Computed properties of BiNSe2F6 (Cmmm)

This crystal was derived from BiNO2F6 (Cmmm; itself a constructed crystal) by replacing O by Se.

HSE06+D3: hybrid DFT (VASP), gave the structure
r2SCAN+D3(BJ): meta-GGA DFT (VASP), relaxed for itself
HLE17: meta-GGA DFT (VASP), at the HSE06+D3 geometry
rev-vdW-DF2: plane-wave DFT (VASP), relaxed for itself

Computing times, on virtual CPUs of a shared Intel Xeon server
Method | k-points | One run
HSE06+D3 (VASP) | 3×3×3 | 9.6 min on 12 CPUs
rev-vdW-DF2 (VASP) | 5×5×4 | 3.8 min on 12 CPUs
r2SCAN+D3(BJ) (VASP) | 5×5×4 | 3.9 min on 2 CPUs
HLE17 (VASP) | 5×5×4 | 12 min on 2 CPUs
One run is the wall time to compute the 10-atom cell from scratch, at fixed geometry with those k-points, plus any analysis of its bands, orbitals and charges, which differs between methods. Semilocal runs correct the energies, forces and stresses of HSE06+D3 (VASP) for a coarse k-mesh, and a single run's time leaves them out.

A machine-learned potential finds that this structure, once disturbed, distorts and gains at least 6 meV per atom. Relaxed with rev-vdW-DF2 (Quantum ESPRESSO) in place of rev-vdW-DF2 (VASP), this cell has proportions that differ by 3%, so its geometry is uncertain. Spin-orbit coupling is left out of the properties listed below, though the crystal holds Bi. HSE06+D3 (VASP): In tests on layered crystals, this functional mostly had a layer's own lattice within 1%, but put the layers 2 to 3% too far apart. HLE17 is the meta-GGA TPSS with its exchange raised by a quarter and its correlation halved, for band gaps. The HSE06+D3 k-mesh is coarse, which can put its gap about 0.05 eV off.

The crystal is orthorhombic, Cmmm (No. 65), with a = 7.714 Å, b = 8.127 Å, c = 6.378 Å. Its sites are N 2c (0, 1/2, 1/2); Se 4j (0, 0.300, 1/2); F 4i (0, 0.245, 0), 8o (0.177, 0, 0.231); Bi 2a (0, 0, 0). Bi has 6 F at 1.99 to 2.00 Å.

Property | HSE06+D3 | r2SCAN+D3(BJ) | HLE17 | rev-vdW-DF2
Band gap (eV) | 1.82 | 0.88 | 1.25 | 0.37
Formation energy (eV/atom) | n/a | −1.236 | n/a | −1.179
Volume per atom (Å³) | 19.99 | 18.10 | n/a | 18.57
Harmonic-mean electron mass (m_e) | 0.738 | n/a | n/a | 1.700
Harmonic-mean hole mass (m_e) | 0.71 | n/a | n/a | n/a

In Quantum ESPRESSO, rev-vdW-DF2 gives a band gap of 0.64 eV (while in VASP it gives 0.37 eV), a volume per atom of 19.13 Å³ (while in VASP it gives 18.57 Å³) and a harmonic-mean electron mass of 1.879 m_e (while in VASP it gives 1.700 m_e). Local-orbital LDA in the program SIESTA disagrees on the volume per atom, giving 15.78 Å³.